Relaxed surfaces of Hf5B8Tl2 (P-6m2)

Miller indices refer to the conventional cell with roughly a = 3.2 Å, c = 21.7 Å. A slab's termination, or an adsorbate's site, needn't be the most stable one. Unless it was free, the lattice is the bulk crystal's, which may come from another functional.

A (0001) slab (8 B, 5 Hf and 2 Tl atoms), relaxed in r2SCAN:
15
Lattice="3.1698 0 0 -1.5849 2.7452 0 0 0 33.8258" pbc="T T F"
Tl 0 1.83 7.437
Hf 0 0 10.052
B 1.585 0.915 11.712
B 0 1.83 11.714
Hf 0 0 13.448
B 1.585 0.915 15.181
B 0 1.83 15.182
Hf 0 0 16.913
B 1.585 0.915 18.644
B 0 1.83 18.644
Hf 0 0 20.378
B 1.585 0.915 22.114
B 0 1.83 22.112
Hf 0 0 23.773
Tl 0 1.83 26.389

A (11-20) slab (56 B, 35 Hf and 14 Tl atoms), relaxed in r2SCAN:
105
Lattice="5.4903 0 0 0 21.7458 0 0 0 24.5095" pbc="T T F"
Tl 1.672 9.343 6.982
Tl 1.672 12.403 6.982
Hf 0.047 6.572 7.39
Hf 0.047 15.174 7.39
Hf 0.02 0 7.489
Hf 0.023 3.395 7.503
Hf 0.023 18.351 7.503
B 1.892 1.718 7.607
B 3.633 1.72 7.606
B 1.871 5.136 7.563
B 3.66 5.155 7.551
B 1.871 16.609 7.563
B 3.66 16.591 7.551
B 1.892 20.028 7.607
B 3.633 20.026 7.606
Tl 4.447 9.373 8.647
Tl 4.447 12.373 8.647
Hf 2.751 6.83 9.012
Hf 2.751 14.916 9.012
Hf 2.762 0 9.095
B 0.925 1.706 9.101
B 4.599 1.706 9.099
Hf 2.763 3.454 9.081
B 0.928 5.149 9.098
B 4.595 5.148 9.09
B 0.928 16.597 9.098
B 4.595 16.598 9.09
Hf 2.763 18.292 9.081
B 0.925 20.04 9.101
B 4.599 20.04 9.099
Tl 1.762 9.418 10.488
Tl 1.762 12.327 10.488
Hf 0.011 6.869 10.632
Hf 0.011 14.877 10.632
Hf 0.016 0 10.692
B 1.84 1.726 10.686
B 3.681 1.727 10.687
Hf 0.013 3.467 10.696
B 1.841 5.214 10.674
B 3.673 5.22 10.672
B 1.841 16.532 10.674
B 3.673 16.526 10.672
Hf 0.013 18.279 10.696
B 1.84 20.02 10.686
B 3.681 20.019 10.687
Hf 2.76 0 12.255
B 0.936 1.726 12.255
B 4.585 1.726 12.255
Hf 2.759 3.486 12.255
B 0.929 5.23 12.255
B 4.584 5.224 12.255
Hf 2.758 6.904 12.255
Tl 4.526 9.423 12.255
Tl 4.526 12.323 12.255
Hf 2.758 14.841 12.255
B 0.929 16.516 12.255
B 4.584 16.522 12.255
Hf 2.759 18.26 12.255
B 0.936 20.02 12.255
B 4.585 20.019 12.255
Hf 0.016 0 13.818
B 1.84 1.726 13.823
B 3.681 1.727 13.823
Hf 0.013 3.467 13.814
B 1.841 5.214 13.835
B 3.673 5.22 13.838
B 1.841 16.532 13.835
B 3.673 16.526 13.838
Hf 0.013 18.279 13.814
B 1.84 20.02 13.823
B 3.681 20.019 13.823
Hf 0.011 6.869 13.878
Hf 0.011 14.877 13.878
Tl 1.762 9.418 14.021
Tl 1.762 12.327 14.021
Hf 2.762 0 15.415
B 0.925 1.706 15.409
B 4.599 1.706 15.411
Hf 2.763 3.454 15.428
B 0.928 5.149 15.412
B 4.595 5.148 15.42
B 0.928 16.597 15.412
B 4.595 16.598 15.42
Hf 2.763 18.292 15.428
B 0.925 20.04 15.409
B 4.599 20.04 15.411
Hf 2.751 6.83 15.497
Hf 2.751 14.916 15.497
Tl 4.447 9.373 15.862
Tl 4.447 12.373 15.862
B 1.892 1.718 16.903
B 3.633 1.72 16.903
B 1.871 5.136 16.947
B 1.871 16.609 16.947
B 1.892 20.028 16.903
B 3.633 20.026 16.903
Hf 0.02 0 17.021
Hf 0.023 3.395 17.007
B 3.66 5.155 16.958
B 3.66 16.591 16.958
Hf 0.023 18.351 17.007
Hf 0.047 6.572 17.12
Hf 0.047 15.174 17.12
Tl 1.672 9.343 17.527
Tl 1.672 12.403 17.527

A (10-14) slab (40 B, 25 Hf and 10 Tl atoms), relaxed in r2SCAN with the first 31 atoms held:
75
Lattice="3.1698 0 0 0 24.3609 0 0 0 28.4063" pbc="T T F"
B 0 18.691 11.789
Hf 1.585 20.649 11.753
Tl 0 6.753 11.911
Hf 0 3.662 12.401
B 1.585 1.752 12.461
Hf 0 16.319 12.642
B 1.585 18.277 12.605
B 1.585 14.36 12.678
Tl 0 9.359 13.228
B 0 1.345 13.281
Hf 1.585 23.741 13.314
B 0 21.782 13.35
B 0 13.941 13.491
Hf 1.585 12.037 13.555
B 1.585 17.453 14.239
Hf 0 19.411 14.203
B 1.585 21.37 14.167
Tl 1.585 5.515 14.362
B 0 0.514 14.912
Hf 1.585 2.425 14.851
B 0 13.123 15.128
Hf 1.585 15.082 15.092
B 0 17.04 15.056
B 1.585 0.108 15.732
Tl 1.585 8.122 15.678
B 1.585 20.545 15.801
Hf 0 22.504 15.765
B 1.585 12.704 15.942
Hf 0 10.8 16.005
B 0 20.133 16.618
Hf 1.585 18.174 16.654
Hf 0 5.852 7.431
B 1.585 4.192 7.683
B 0 3.709 8.349
Hf 1.585 1.768 8.458
B 0 24.314 8.575
Tl 1.585 8.128 8.853
B 1.585 23.812 9.213
Hf 0 21.842 9.317
B 1.585 20.024 9.445
B 0 2.957 10.01
Hf 1.585 4.912 9.959
B 0 19.512 10.086
Tl 1.585 10.789 10.223
Hf 1.585 17.557 10.221
B 0 15.696 10.323
B 1.585 2.55 10.818
Hf 0 0.601 10.915
B 1.585 15.195 10.948
B 1.585 22.996 10.89
Hf 0 13.343 11.119
B 0 22.578 11.698
B 0 16.239 16.71
Tl 0 4.204 16.915
Hf 0 1.104 17.361
B 1.585 23.604 17.45
Hf 0 13.849 17.495
B 1.585 15.818 17.518
B 1.585 11.904 17.597
B 0 23.1 18.084
Hf 1.585 21.255 18.189
B 0 19.3 18.323
Tl 0 6.845 18.364
Hf 1.585 9.551 18.446
B 0 11.475 18.402
B 1.585 18.786 18.963
Hf 0 16.966 19.091
B 1.585 14.991 19.2
Tl 1.585 2.96 19.622
B 0 14.486 19.834
Hf 1.585 12.668 19.962
B 0 10.702 20.068
B 1.585 10.19 20.725
Hf 0 8.523 21.021
Tl 1.585 5.698 21.066

A (11-21) slab (56 B, 35 Hf and 14 Tl atoms), relaxed in r2SCAN with the first 41 atoms held:
105
Lattice="5.4903 0 0 2.7452 21.8035 0 0 0 25.8806" pbc="T T F"
Hf 5.49 18.003 10.909
B 3.66 19.73 11.035
B 7.32 19.731 11.035
Hf 5.49 21.458 11.161
B 0.915 1.382 11.287
B 4.575 1.381 11.287
Hf 2.745 3.109 11.413
B 0.915 4.844 11.539
B 4.575 4.837 11.539
Hf 2.745 6.511 11.661
Tl 4.575 9.042 11.845
Tl 4.575 11.955 12.058
Hf 2.745 14.486 12.242
B 4.575 16.16 12.364
B 6.405 16.153 12.364
Hf 2.745 17.888 12.49
B 4.575 19.616 12.616
B 6.405 19.615 12.616
Hf 2.745 21.343 12.742
B 1.83 1.266 12.868
B 3.66 1.267 12.868
Hf 5.49 2.994 12.994
B 1.83 4.722 13.12
B 3.66 4.729 13.12
Hf 5.49 6.396 13.242
Tl 1.83 8.927 13.426
Tl 1.83 11.839 13.638
Hf 5.49 14.371 13.823
B 3.66 16.038 13.944
B 7.32 16.044 13.945
Hf 5.49 17.772 14.071
B 3.66 19.5 14.197
B 7.32 19.5 14.197
Hf 5.49 21.227 14.323
B 0.915 1.152 14.449
B 4.575 1.151 14.448
Hf 2.745 2.879 14.574
B 0.915 4.614 14.701
B 4.575 4.607 14.7
Hf 2.745 6.28 14.822
Tl 4.575 8.812 15.007
Hf 5.464 15.153 7.444
B 3.641 16.542 7.682
B 7.344 16.526 7.676
Hf 5.491 18.306 7.748
B 3.617 19.97 7.964
B 7.365 19.968 7.964
Hf 5.494 21.692 7.975
B 0.872 1.603 8.216
B 4.622 1.601 8.216
Hf 2.753 3.281 8.24
Tl 4.476 9.269 8.279
Tl 4.527 12.286 8.328
B 0.904 5.048 8.428
B 4.606 5.031 8.436
Hf 2.777 6.463 8.384
Hf 2.75 14.785 9.053
B 4.578 16.456 9.218
B 6.402 16.451 9.213
Hf 2.743 18.133 9.311
B 4.582 19.875 9.457
B 6.399 19.874 9.458
Hf 2.746 21.577 9.572
B 1.839 1.475 9.704
B 3.655 1.475 9.706
Hf 5.494 3.223 9.814
Tl 1.766 9.085 9.934
B 1.838 4.908 9.961
B 3.659 4.91 9.968
Hf 5.482 6.59 10.03
Tl 1.77 12.047 10.058
Hf 5.502 14.622 10.628
B 3.662 16.274 10.788
B 7.319 16.279 10.787
Tl 4.639 11.791 15.402
Hf 2.746 14.292 15.46
B 4.582 15.966 15.526
B 6.399 15.955 15.524
Hf 2.744 17.654 15.674
B 4.583 19.404 15.781
B 6.398 19.403 15.78
Hf 2.746 21.106 15.912
B 1.838 1.009 16.028
B 3.654 1.01 16.027
Hf 5.493 2.751 16.17
B 1.836 4.442 16.27
B 3.657 4.448 16.266
Hf 5.487 6.111 16.453
Tl 1.703 8.687 17.047
B 7.342 15.841 17.05
Tl 1.982 11.738 17.142
Hf 5.493 14.385 17.143
B 3.645 15.836 17.056
Hf 5.492 17.586 17.246
B 3.616 19.282 17.267
B 7.367 19.279 17.268
B 0.87 0.916 17.516
B 4.621 0.913 17.517
Hf 5.495 20.992 17.509
Hf 2.751 2.586 17.739
B 0.895 4.342 17.805
B 4.598 4.332 17.795
Hf 2.761 5.745 18.06
Tl 4.432 8.349 18.578
Tl 4.815 11.373 18.756

A (11-22) slab (56 B, 35 Hf and 14 Tl atoms), relaxed in r2SCAN with the first 39 atoms held:
105
Lattice="5.4903 0 0 0 21.9756 0 0 0 26.3933" pbc="T T F"
Hf 0 17.633 11.129
Tl 4.575 8.629 11.418
B 1.83 19.348 11.379
B 3.66 19.347 11.378
Hf 0 21.061 11.628
Tl 4.575 11.518 11.839
B 1.83 0.799 11.878
B 3.66 0.8 11.878
Hf 0 2.514 12.128
Hf 2.745 14.03 12.205
B 1.83 4.228 12.378
B 3.66 4.235 12.379
B 0.915 15.683 12.446
B 4.575 15.69 12.447
Hf 0 5.888 12.62
Hf 2.745 17.405 12.697
B 0.915 19.118 12.947
B 4.575 19.119 12.947
Tl 1.83 8.4 12.986
Hf 2.745 20.833 13.197
B 0.915 0.571 13.447
B 4.575 0.57 13.446
Tl 1.83 11.289 13.407
Hf 2.745 2.285 13.696
Hf 0 13.801 13.773
B 0.915 4.006 13.947
B 4.575 3.999 13.946
B 1.83 15.462 14.015
B 3.66 15.455 14.014
Hf 2.745 5.66 14.188
Hf 0 17.176 14.265
B 1.83 18.89 14.515
B 3.66 18.89 14.515
Tl 4.575 8.171 14.554
Hf 0 20.604 14.765
B 1.83 0.342 15.015
B 3.66 0.343 15.015
Tl 4.575 11.061 14.976
Hf 0 2.056 15.265
Hf 5.464 15.058 7.457
B 1.852 16.407 7.801
B 3.638 16.419 7.803
Tl 4.787 9.207 7.976
Hf 5.488 18.169 7.997
Tl 4.501 12.199 8.125
B 1.873 19.81 8.334
B 3.617 19.809 8.332
Hf 0.003 21.531 8.468
B 1.876 1.245 8.832
B 3.616 1.241 8.833
Hf 0.002 2.935 8.975
Hf 2.738 14.569 9.044
B 1.849 4.655 9.297
B 3.647 4.659 9.292
Hf 0 6.122 9.325
B 0.909 16.212 9.325
B 4.574 16.217 9.329
Tl 1.965 8.681 9.545
Hf 2.741 17.884 9.544
Tl 1.736 11.711 9.73
B 0.908 19.608 9.815
B 4.582 19.609 9.815
Hf 2.745 21.297 10.052
B 0.908 1.012 10.305
B 4.583 1.011 10.305
Hf 2.745 2.747 10.539
Hf 0.011 14.287 10.603
B 0.91 4.431 10.811
B 4.583 4.422 10.81
B 1.826 15.925 10.884
B 3.661 15.92 10.882
Hf 2.75 6.09 10.994
Hf 2.75 13.6 15.4
B 1.826 3.765 15.509
B 3.661 3.77 15.511
B 0.91 15.259 15.582
B 4.583 15.267 15.583
Hf 0.011 5.402 15.791
Hf 2.745 16.942 15.855
B 0.908 18.677 16.088
B 4.583 18.678 16.089
Hf 2.745 20.368 16.341
B 0.908 0.082 16.578
B 4.582 0.08 16.578
Tl 1.736 7.978 16.664
Hf 2.741 1.806 16.849
Tl 1.965 11.008 16.848
B 0.909 3.477 17.069
B 4.574 3.473 17.064
Hf 0 13.568 17.069
B 1.849 15.035 17.096
B 3.647 15.031 17.101
Hf 2.738 5.12 17.349
Hf 0.002 16.755 17.418
B 1.876 18.444 17.561
B 3.616 18.449 17.56
Hf 0.003 20.135 17.925
B 1.873 21.855 18.059
B 3.617 21.856 18.061
Tl 4.501 7.49 18.268
Hf 5.488 1.521 18.396
Tl 4.787 10.483 18.417
B 1.852 3.283 18.593
B 3.638 3.271 18.59
Hf 5.464 4.631 18.936

A (11-23) slab (56 B, 35 Hf and 14 Tl atoms), relaxed in r2SCAN with the first 43 atoms held:
105
Lattice="5.4903 0 0 2.7452 22.2596 0 0 0 27.2269" pbc="T T F"
B 1.83 3.723 11.627
B 3.66 3.729 11.628
Tl 4.575 11.033 11.603
B 3.66 18.874 11.695
B 7.32 18.875 11.695
Hf 5.49 5.362 11.985
Hf 2.745 13.512 12.145
Hf 5.49 20.567 12.065
B 0.915 0 12.435
B 4.575 -0.001 12.435
Tl 1.83 7.841 12.527
B 6.405 15.145 12.502
B 4.575 15.151 12.503
Hf 2.745 1.692 12.805
Hf 2.745 16.844 12.873
B 0.915 3.391 13.177
B 4.575 3.384 13.175
Tl 1.83 10.694 13.151
B 4.575 18.537 13.244
B 6.405 18.536 13.243
Hf 2.745 5.023 13.534
Hf 2.745 20.228 13.613
Hf 5.49 13.174 13.693
B 4.575 21.92 13.983
B 6.405 21.921 13.984
Tl 4.575 7.503 14.076
B 1.83 14.813 14.052
B 3.66 14.806 14.05
Hf 5.49 1.353 14.353
Hf 5.49 16.505 14.422
B 1.83 3.046 14.724
B 3.66 3.052 14.725
Tl 4.575 10.356 14.699
B 3.66 18.197 14.792
B 7.32 18.198 14.792
Hf 5.49 4.685 15.082
Hf 2.745 12.835 15.242
Hf 5.49 19.89 15.162
B 3.66 21.582 15.532
B 7.32 21.581 15.532
Tl 1.83 7.164 15.624
B 4.575 14.474 15.6
B 6.405 14.468 15.599
Hf 5.466 14.9 7.477
B 3.635 16.221 7.926
B 7.34 16.207 7.936
Tl 4.674 11.987 8.04
Hf 5.485 17.959 8.244
B 3.617 19.561 8.69
B 7.36 19.56 8.692
Tl 1.904 8.415 9.02
Hf 2.734 14.294 9.041
Hf 5.492 21.271 8.95
B 0.87 0.669 9.432
B 4.62 0.673 9.432
B 4.573 15.921 9.437
B 6.396 15.91 9.436
Tl 1.855 11.397 9.584
Hf 2.744 2.355 9.699
Hf 2.74 17.561 9.767
B 0.893 4.064 10.143
B 4.603 4.063 10.15
B 4.58 19.256 10.157
B 6.397 19.253 10.158
Hf 2.747 5.52 10.277
Hf 2.744 20.923 10.511
Hf 5.497 13.905 10.562
Tl 4.624 8.153 10.716
B 1.838 0.331 10.882
B 3.652 0.332 10.883
B 3.66 15.503 10.962
B 7.316 15.508 10.967
Hf 5.489 2.052 11.239
Hf 5.488 17.198 11.352
Hf 2.743 0.999 15.875
Hf 2.744 16.145 15.987
B 0.915 2.694 16.265
B 4.571 2.689 16.26
B 4.583 17.866 16.345
B 6.397 17.865 16.344
Tl 1.879 10.044 16.51
Hf 2.752 4.292 16.665
Hf 2.744 19.534 16.716
Hf 5.492 12.677 16.95
B 1.858 14.134 17.077
B 3.638 14.133 17.084
B 4.58 21.201 17.07
B 6.397 21.203 17.069
Hf 5.485 0.636 17.46
Hf 5.489 15.842 17.528
Tl 4.6 6.8 17.643
B 1.828 2.276 17.79
B 3.651 2.287 17.791
B 3.615 17.528 17.795
B 7.366 17.524 17.795
Hf 5.479 3.903 18.186
Tl 4.649 9.782 18.207
Hf 5.492 19.185 18.277
B 3.617 20.896 18.537
B 7.36 20.896 18.535
Hf 2.74 0.238 18.983
Tl 1.929 6.21 19.187
B 0.89 1.976 19.301
B 4.595 1.99 19.291
Hf 2.721 3.297 19.75

A (11-22) slab (56 B, 35 Hf and 14 Tl atoms), relaxed in r2SCAN with the first 41 atoms held:
105
Lattice="5.4903 0 0 0 21.9756 0 0 0 27.1256" pbc="T T F"
Hf 2.745 6.117 11.418
Hf 0 17.633 11.495
B 1.83 19.348 11.745
B 3.66 19.347 11.745
Tl 4.575 8.629 11.784
Hf 0 21.061 11.994
B 1.83 0.799 12.244
B 3.66 0.8 12.244
Tl 4.575 11.518 12.205
Hf 0 2.514 12.494
Hf 2.745 14.03 12.571
B 1.83 4.228 12.744
B 3.66 4.235 12.745
B 0.915 15.683 12.812
B 4.575 15.69 12.813
Hf 0 5.888 12.986
Hf 2.745 17.405 13.063
B 0.915 19.118 13.313
B 4.575 19.119 13.313
Tl 1.83 8.4 13.352
Hf 2.745 20.833 13.563
B 0.915 0.571 13.813
B 4.575 0.57 13.813
Tl 1.83 11.289 13.773
Hf 2.745 2.285 14.062
Hf 0 13.801 14.14
B 0.915 4.006 14.313
B 4.575 3.999 14.312
B 1.83 15.462 14.382
B 3.66 15.455 14.381
Hf 2.745 5.66 14.554
Hf 0 17.176 14.631
Tl 4.575 8.171 14.921
B 1.83 18.89 14.881
B 3.66 18.89 14.881
Hf 0 20.604 15.131
Tl 4.575 11.061 15.342
B 1.83 0.342 15.381
B 3.66 0.343 15.381
Hf 0 2.056 15.631
Hf 2.745 13.573 15.708
Tl 2.77 15.406 6.021
Hf 5.465 14.986 7.823
B 1.843 16.41 8.197
B 3.642 16.429 8.2
Hf 0.001 18.204 8.367
Tl 4.579 12.153 8.618
B 1.865 19.804 8.698
B 3.624 19.803 8.696
Hf 0.003 21.535 8.836
B 1.875 1.249 9.2
B 3.618 1.248 9.2
Hf 0.005 2.935 9.351
Hf 2.743 14.561 9.442
B 1.86 4.671 9.683
B 3.646 4.688 9.678
Hf 0.026 6.108 9.749
B 0.904 16.216 9.679
B 4.58 16.226 9.683
Tl 1.79 8.79 9.856
Hf 2.741 17.898 9.917
Tl 1.786 11.747 10.179
B 0.907 19.612 10.188
B 4.582 19.612 10.187
Hf 2.746 21.298 10.415
B 0.909 1.013 10.674
B 4.584 1.013 10.673
Hf 2.748 2.75 10.907
Hf 0.01 14.292 10.965
B 0.916 4.42 11.19
B 4.582 4.422 11.186
B 1.827 15.933 11.249
B 3.662 15.927 11.247
B 1.827 3.757 15.876
B 3.662 3.762 15.878
B 0.916 15.269 15.935
B 4.582 15.267 15.939
Hf 0.01 5.397 16.161
Hf 2.748 16.94 16.218
B 0.909 18.676 16.452
B 4.584 18.677 16.452
Hf 2.746 20.367 16.711
B 0.907 0.077 16.937
B 4.582 0.077 16.939
Tl 1.786 7.943 16.947
Hf 2.741 1.791 17.208
Tl 1.79 10.9 17.269
B 0.904 3.474 17.446
B 4.58 3.464 17.443
Hf 0.026 13.582 17.376
B 1.86 15.019 17.442
B 3.646 15.002 17.448
Hf 2.743 5.128 17.684
Hf 0.005 16.755 17.775
B 1.875 18.44 17.926
B 3.618 18.442 17.926
Hf 0.003 20.13 18.289
B 1.865 21.861 18.428
B 3.624 21.862 18.43
Tl 4.579 7.536 18.508
Hf 0.001 1.485 18.759
B 1.843 3.279 18.928
B 3.642 3.26 18.925
Hf 5.465 4.703 19.302
Tl 2.77 4.283 21.105

A (11-23) slab (56 B, 35 Hf and 14 Tl atoms), relaxed in r2SCAN:
105
Lattice="5.4903 0 0 2.7452 22.2596 0 0 0 25.9067" pbc="T T F"
Tl 5.517 15.728 6.454
Hf 5.487 3.451 7.759
B 1.838 5.014 8.068
B 3.652 5.027 8.064
Hf 5.507 6.51 8.248
Hf 2.706 15.165 8.213
B 3.52 20.405 8.156
B 7.44 20.406 8.156
Tl 1.656 9.276 8.337
Hf 5.483 22.062 8.408
Tl 1.765 12.275 8.586
B 4.582 16.569 8.711
B 6.379 16.586 8.721
B 0.883 1.491 8.862
B 4.592 1.492 8.862
Hf 2.737 18.292 9.025
Hf 2.74 3.08 9.199
B 4.589 19.973 9.416
B 6.372 19.975 9.417
B 0.901 4.741 9.602
B 4.578 4.741 9.596
Hf 2.736 6.371 9.82
Hf 5.482 14.598 9.763
Hf 2.736 21.725 9.926
Tl 4.447 8.857 10.034
B 3.645 16.224 10.177
B 7.314 16.226 10.183
B 1.821 1.073 10.338
B 3.653 1.075 10.339
Tl 4.53 11.765 10.337
Hf 5.477 17.9 10.552
Hf 5.481 2.761 10.779
B 3.644 19.607 10.99
B 7.317 19.605 10.989
B 1.821 4.445 11.137
B 3.649 4.449 11.135
Hf 2.747 14.197 11.288
Hf 5.481 21.284 11.422
Hf 5.482 6.077 11.461
B 4.564 15.813 11.699
B 6.397 15.806 11.699
B 0.913 0.704 11.886
B 4.559 0.705 11.885
Tl 1.788 8.53 11.916
Hf 2.735 17.526 12.095
Tl 1.819 11.394 12.18
Hf 2.735 2.407 12.291
B 4.566 19.219 12.504
B 6.395 19.217 12.504
B 0.905 4.114 12.683
B 4.562 4.111 12.681
Hf 5.48 13.813 12.873
Hf 2.735 5.738 13.033
Hf 2.736 20.905 12.953
B 3.651 15.437 13.224
B 7.308 15.44 13.226
B 1.821 0.332 13.402
B 3.65 0.334 13.403
Hf 5.48 17.144 13.616
Tl 4.564 8.157 13.727
Hf 5.48 2.025 13.812
Tl 4.533 11.021 13.99
B 3.658 18.847 14.021
B 7.304 18.846 14.021
B 1.819 3.739 14.208
B 3.651 3.745 14.207
Hf 2.737 13.475 14.446
Hf 5.481 20.527 14.485
Hf 5.492 5.354 14.618
B 4.567 15.106 14.77
B 6.394 15.102 14.772
B 3.644 22.204 14.917
B 7.317 22.206 14.918
Hf 2.736 16.79 15.128
Hf 2.732 1.652 15.354
Tl 1.784 7.786 15.57
B 4.566 18.478 15.569
B 6.398 18.477 15.568
B 0.9 3.327 15.73
B 4.569 3.326 15.723
Tl 1.702 10.694 15.873
Hf 2.736 20.085 15.98
Hf 2.737 4.953 16.143
Hf 5.481 13.18 16.086
B 1.833 14.811 16.31
B 3.646 14.81 16.305
B 4.589 21.838 16.49
B 6.372 21.836 16.489
Hf 5.485 16.471 16.708
Hf 5.482 1.259 16.882
B 3.628 18.06 17.045
B 7.338 18.06 17.045
B 1.837 2.982 17.196
B 3.634 2.965 17.186
Tl 4.511 7.276 17.321
Hf 5.483 19.749 17.499
Tl 4.401 10.275 17.569
Hf 5.451 4.386 17.693
Hf 2.762 13.041 17.659
B 4.583 14.537 17.838
B 6.397 14.524 17.843
B 3.52 21.406 17.75
B 7.44 21.405 17.751
Hf 2.742 16.1 18.148
Tl 2.772 3.824 19.453

A (11-24) slab (56 B, 35 Hf and 14 Tl atoms), relaxed in r2SCAN with the first 45 atoms held:
105
Lattice="5.4903 0 0 0 22.6511 0 0 0 27.9776" pbc="T T F"
Hf 2.745 1.108 11.915
B 1.83 18.327 11.983
B 3.66 18.326 11.982
Tl 1.83 7.262 12.059
Hf 2.745 12.946 12.065
B 0.915 2.778 12.402
B 4.575 2.771 12.4
B 0.915 14.55 12.532
B 4.575 14.557 12.534
Hf 0 19.99 12.467
Hf 2.745 4.382 12.87
Tl 1.83 10.066 12.876
Hf 2.745 16.22 13.019
B 1.83 21.652 12.952
B 3.66 21.653 12.952
Hf 0 0.664 13.437
B 0.915 17.883 13.504
B 4.575 17.884 13.504
Tl 4.575 6.819 13.58
Hf 0 12.503 13.586
B 1.83 2.328 13.922
B 3.66 2.334 13.924
Hf 2.745 19.546 13.989
B 1.83 14.113 14.056
B 3.66 14.107 14.054
Hf 0 3.938 14.391
Tl 4.575 9.622 14.397
Hf 0 15.777 14.541
B 0.915 21.209 14.474
B 4.575 21.208 14.473
Hf 2.745 0.221 14.958
B 1.83 17.44 15.026
B 3.66 17.439 15.025
Tl 1.83 6.375 15.102
Hf 2.745 12.059 15.108
B 0.915 1.891 15.445
B 4.575 1.884 15.443
Hf 0 19.102 15.51
B 0.915 13.663 15.576
B 4.575 13.67 15.577
Hf 2.745 3.495 15.913
Tl 1.83 9.178 15.919
B 1.83 20.765 15.995
B 3.66 20.766 15.995
Hf 2.745 15.333 16.062
Hf 5.489 14.672 7.489
Tl 4.79 11.771 7.747
B 1.861 15.942 8.049
B 3.636 15.944 8.05
Hf 0.002 17.664 8.476
Hf 2.742 13.935 9.012
B 1.872 19.224 9.032
B 3.619 19.224 9.033
Tl 1.884 10.995 9.282
Hf 0.002 20.907 9.407
B 0.916 15.536 9.523
B 4.58 15.541 9.524
Hf 2.746 17.155 9.972
B 1.876 22.529 10.002
B 3.616 22.527 10.002
Tl 4.674 7.672 10.234
Hf 0 1.53 10.384
Hf 0.008 13.473 10.512
B 0.909 18.811 10.476
B 4.581 18.814 10.475
B 3.634 3.206 10.946
Hf 2.745 20.451 10.945
B 1.86 3.204 10.953
Tl 4.584 10.586 10.997
B 1.832 15.026 11.021
B 3.665 15.015 11.018
Hf 0.003 4.647 11.172
B 0.908 22.086 11.427
B 4.583 22.086 11.425
Hf 5.489 16.684 11.527
Hf 5.489 22.408 16.451
B 0.908 17.006 16.551
B 4.583 17.006 16.552
Hf 0.003 11.794 16.806
B 1.832 1.415 16.957
B 3.665 1.425 16.959
Tl 4.584 5.855 16.98
B 1.86 13.237 17.025
B 3.634 13.235 17.032
Hf 2.745 18.641 17.033
Hf 0.008 2.968 17.465
B 0.909 20.281 17.502
B 4.581 20.277 17.503
Hf 0 14.911 17.593
Tl 4.674 8.768 17.744
B 1.876 16.563 17.976
B 3.616 16.565 17.976
Hf 2.746 21.937 18.006
B 0.916 0.904 18.455
B 4.58 0.9 18.454
Hf 0.002 18.185 18.571
Tl 1.884 5.445 18.695
B 1.872 19.867 18.945
B 3.619 19.868 18.944
Hf 2.742 2.506 18.966
Hf 0.002 21.428 19.502
B 1.861 0.498 19.929
B 3.636 0.497 19.928
Tl 4.79 4.67 20.231
Hf 5.489 1.769 20.488

A (10-13) slab (40 B, 25 Hf and 10 Tl atoms), relaxed in r2SCAN with the first 26 atoms held:
75
Lattice="3.1698 0 0 1.5849 23.253 0 0 0 27.7261" pbc="T T F"
B 1.585 20.336 12.15
Hf 3.17 2.54 12.26
B 3.17 12.877 12.261
Hf 3.17 18.392 12.392
B 1.585 0.647 12.521
Tl 3.17 8.293 12.481
Hf 1.585 10.991 12.524
B 1.585 16.448 12.634
B 3.17 0.329 13.379
B 3.17 16.123 13.49
Hf 3.17 21.632 13.619
Hf 1.585 14.18 13.732
B 1.585 19.687 13.861
Tl 1.585 4.59 14.014
B 3.17 12.236 13.974
B 3.17 19.364 14.717
Hf 1.585 1.568 14.827
B 1.585 11.905 14.828
Tl 1.585 7.32 15.048
Hf 1.585 17.42 14.959
Hf 3.17 10.018 15.092
B 1.585 22.928 15.088
B 3.17 15.476 15.202
B 3.17 22.61 15.946
B 1.585 15.151 16.057
Hf 1.585 20.659 16.186
B 1.585 18.183 7.807
B 3.17 2.091 8.347
B 3.17 18.008 8.273
Hf 1.585 0.294 8.507
Tl 1.585 6.502 8.519
Hf 1.585 15.997 8.66
B 1.585 21.723 8.869
B 3.17 14.214 8.993
Tl 1.586 9.434 9.337
Hf 1.585 3.397 9.453
B 3.17 21.339 9.569
B 1.585 13.817 9.67
Hf 1.585 19.395 9.814
B 3.17 1.551 10.006
Hf 3.17 12 9.988
B 3.17 17.396 10.061
B 1.585 1.28 10.832
B 1.585 17.077 10.916
Hf 1.585 22.605 11.116
Hf 3.17 15.153 11.221
Tl 3.17 5.539 11.293
B 3.17 20.664 11.305
B 1.585 13.202 11.429
Hf 3.17 13.202 16.3
B 3.17 18.72 16.449
B 1.585 11.262 16.557
Tl 3.17 3.551 16.815
B 1.585 18.392 17.298
Hf 3.17 0.582 17.433
B 3.17 10.907 17.396
Hf 3.17 16.425 17.472
B 3.17 21.949 17.626
Hf 1.585 9.017 17.661
Tl 3.17 6.331 17.811
B 1.585 14.512 17.776
B 1.585 21.6 18.436
B 3.17 14.181 18.613
Hf 1.585 12.22 18.813
Hf 3.17 19.67 18.82
B 1.585 17.706 19.027
B 3.169 10.332 19.165
Tl 1.585 2.489 19.661
B 3.17 17.268 19.717
B 1.585 9.909 19.871
Hf 1.585 15.55 19.981
Hf 3.17 22.632 19.997
B 1.585 21.02 20.063
Hf 3.17 8.243 20.314
Tl 1.585 5.448 20.616
